Relaxed crystal structures

Tb3Al2 (P42/mnm), relaxed in r2SCAN:
{"group": "P4_2/mnm", "cell": {"a": 8.259, "c": 7.63}, "sites": [["Tb", "4d", 0, 0.5, 0.25], ["Tb", "4f", 0.1507, 0.1507, 0], ["Tb", "4g", 0.2975, 0.7025, 0], ["Al", "8j", 0.382, 0.382, 0.1936]]}

Y3Ga2 (P4/mbm), relaxed in r2SCAN:
{"group": "P4/mbm", "cell": {"a": 7.695, "c": 4.289}, "sites": [["Y", "2a", 0, 0, 0], ["Y", "4h", 0.1751, 0.6751, 0.5], ["Ga", "4g", 0.3813, 0.8813, 0]]}

Sc3Ga2 (P4/mbm), no spin, relaxed in r2SCAN:
{"group": "P4/mbm", "cell": {"a": 7.28, "c": 3.88}, "sites": [["Sc", "2a", 0, 0, 0], ["Sc", "4h", 0.1758, 0.6758, 0.5], ["Ga", "4g", 0.3768, 0.8768, 0]]}

La3Sn2 (P4/mbm), relaxed in r2SCAN:
{"group": "P4/mbm", "cell": {"a": 8.524, "c": 4.644}, "sites": [["La", "2a", 0, 0, 0], ["La", "4h", 0.1717, 0.6717, 0.5], ["Sn", "4g", 0.3755, 0.8755, 0]]}

Ca2Rh2Sn (P4/mbm), relaxed in r2SCAN:
{"group": "P4/mbm", "cell": {"a": 6.868, "c": 4.561}, "sites": [["Ca", "4g", 0.1736, 0.6736, 0], ["Rh", "4h", 0.366, 0.866, 0.5], ["Sn", "2b", 0, 0, 0.5]]}

Ca2Pd2Sn (P4/mbm), no spin, relaxed in r2SCAN:
{"group": "P4/mbm", "cell": {"a": 7.455, "c": 4.022}, "sites": [["Ca", "4g", 0.1701, 0.6701, 0], ["Pd", "4h", 0.365, 0.865, 0.5], ["Sn", "2b", 0, 0, 0.5]]}

Ca3Pt2 (P4/mbm), relaxed in PBEsol:
{"group": "P4/mbm", "cell": {"a": 7.596, "c": 4.102}, "sites": [["Ca", "2a", 0, 0, 0], ["Ca", "4h", 0.1626, 0.6626, 0.5], ["Pt", "4g", 0.3721, 0.8721, 0]]}

Y3Rh2 (P4/mbm), relaxed in PBEsol:
{"group": "P4/mbm", "cell": {"a": 7.466, "c": 3.956}, "sites": [["Y", "2a", 0, 0, 0], ["Y", "4h", 0.1621, 0.6621, 0.5], ["Rh", "4g", 0.3628, 0.8628, 0]]}

Ca3Ga2 (P42/mnm), relaxed in r2SCAN:
{"group": "P4_2/mnm", "cell": {"a": 8.421, "c": 7.655}, "sites": [["Ca", "4d", 0, 0.5, 0.25], ["Ca", "4f", 0.154, 0.154, 0], ["Ca", "4g", 0.2986, 0.7014, 0], ["Ga", "8j", 0.3836, 0.3836, 0.1921]]}
